Relaxed structures: Fm-3m ZrC(100) on Fm-3m HoN(100)

1 cell of ZrC(100) on 1 of HoN(100), with [01-1] along [011]; the film is strained by +2.9% and +2.9% in the plane and −1.1% along its normal. The learned potential PET-MAD placed the film on the substrate, for up to three pairs of terminations. DFT then relaxed up to 6 Å on each side of the interface, with the rest of the substrate held and the rest of the film rigid, and the same atoms of each slab alone.

The interface (5 C, 10 Ho, 10 N and 5 Zr atoms), relaxed in r2SCAN+rVV10:
30
Lattice="3.4255 0 0 0 3.4255 0 0 0 48" pbc="T T F"
Ho 1.713 1.711 7.217
N 3.421 3.423 7.259
N 1.709 1.713 9.594
Ho 0.002 3.425 9.612
N 0 0 12.081
Ho 1.713 1.713 12.081
Ho 0 0 14.504
N 1.713 1.713 14.504
N 0 0 16.926
Ho 1.713 1.713 16.926
Ho 0 0 19.348
N 1.713 1.713 19.348
N 0 0 21.77
Ho 1.713 1.713 21.77
Ho 0 0 24.192
N 1.713 1.713 24.192
N 3.425 0.001 26.608
Ho 1.714 1.712 26.609
Ho 0.001 0 29.022
N 1.713 1.713 29.064
C 0.001 0 31.444
Zr 1.714 1.713 31.414
Zr 0.001 0.001 33.75
C 1.714 1.713 33.752
C 0.001 0.001 36.084
Zr 1.714 1.713 36.084
Zr 0 0.002 38.382
C 1.71 1.711 38.416
Zr 1.71 1.713 40.64
C 0.001 3.422 40.706

The slab of Fm-3m HoN(100) alone (10 Ho and 10 N atoms), relaxed in r2SCAN+rVV10:
20
Lattice="3.4255 0 0 0 3.4255 0 0 0 35.84" pbc="T T F"
Ho 1.713 1.711 6.998
N 3.421 3.423 7.04
N 1.709 1.713 9.374
Ho 0.002 3.425 9.393
N 0 0 11.861
Ho 1.713 1.713 11.861
Ho 0 0 14.284
N 1.713 1.713 14.284
N 0 0 16.706
Ho 1.713 1.713 16.706
Ho 0 0 19.128
N 1.713 1.713 19.128
N 0 0 21.55
Ho 1.713 1.713 21.55
Ho 0 0 23.972
N 1.713 1.713 23.972
N 3.425 0 26.415
Ho 1.713 1.712 26.393
N 1.712 1.715 28.704
Ho 0 3.424 28.748

The strained slab of Fm-3m ZrC(100) alone (5 C and 5 Zr atoms), relaxed in r2SCAN+rVV10:
10
Lattice="3.4255 0 0 0 3.4255 0 0 0 22.4" pbc="T T F"
Zr 1.717 1.711 6.639
C 0.006 3.421 6.587
C 1.718 1.711 8.857
Zr 0.005 3.424 8.883
Zr 1.718 1.712 11.201
C 0.005 3.424 11.201
Zr 0.005 0.001 13.499
C 1.714 1.709 13.533
Zr 1.715 1.711 15.757
C 0.005 3.42 15.823
